Crystal record: Ba2SiTe4 (Ama2)

This crystal was modelled from Sr2SiS4 (Ama2; itself a constructed crystal) by replacing Sr by Ba, then replacing S by Te.

VASP relaxed the cell in r2SCAN, with PBE PAW potentials (Si, Te, Ba_sv_GW), a 520 eV cutoff, Gaussian smearing of 0.02 eV. That geometry also served for the hybrid HSE06 (VASP). A copy was also relaxed with PBEsol (VASP) and the machine-learned potential PET-OMat-S.

Computing times, on virtual CPUs of a shared Intel Xeon server
Method | k-points | One run
r2SCAN (VASP) | 3×5×5 | not given
r2SCAN (GPAW) | 3×5×5 | 18 min on 8 CPUs
PBEsol (VASP) | 3×5×5 | not given
SCAN (VASP) | 3×5×5 | not given
TASK (VASP) | 3×5×5 | not given
DD-r2SCANH (VASP) | 2×3×3 | not given
HSE06 (VASP) | 2×3×3 | not given
PET-OMat-S | n/a | under 1 s on 1 CPU
One run is the wall time to compute the 14-atom cell from scratch, at fixed geometry with those k-points, plus any analysis of its bands, orbitals and charges, which differs between methods. One run of DD-r2SCANH (VASP) leaves out the run for its permittivity. Semilocal runs correct the energies, forces and stresses of HSE06 (VASP) for a coarse k-mesh, and a single run's time leaves them out.

Spin-orbit coupling is left out of the properties listed below, though the crystal holds Te. The HSE06 k-mesh is coarse, which can put its gap about 0.05 eV off.

Property | Method and value
Band gap (eV) | r2SCAN gives 1.68, HSE06 gives 2.07, PBEsol gives 1.14
Formation energy (eV/atom) | r2SCAN gives −1.271, PBEsol gives −1.051, PET-OMat-S gives −1.067
Volume per atom (Å³) | r2SCAN gives 39.56, PBEsol gives 37.17, PET-OMat-S gives 40.28
Bulk modulus (GPa) | PET-OMat-S gives 19
Harmonic-mean electron mass (m_e) | r2SCAN gives 0.408, PBEsol gives 0.350
Harmonic-mean hole mass (m_e) | PBEsol gives 0.49

In r2SCAN the gap is direct; the valence edge is mainly Te p; the conduction edge is mainly Te p and Si s.

At 0 K, PET-OMat-S finds no imaginary vibration in a supercell of 56 atoms.

data_Ba2SiTe4
_symmetry_space_group_name_H-M 'Ama2'
_symmetry_Int_Tables_number 40
_cell_length_a 11.407
_cell_length_b 11.716
_cell_length_c 8.289
_cell_angle_alpha 90
_cell_angle_beta 90
_cell_angle_gamma 90
loop_
_atom_site_label
_atom_site_fract_x
_atom_site_fract_y
_atom_site_fract_z
Si1 0.75 0.2247 0.4652
Te1 0.25 0.0849 0.8204
Te2 0.75 0.0752 0.2429
Te3 0.0656 0.2892 0.1338
Ba1 0 0 0.0074
Ba2 0.25 0.1935 0.4429

Si has 4 Te at 2.53 to 2.54 Å.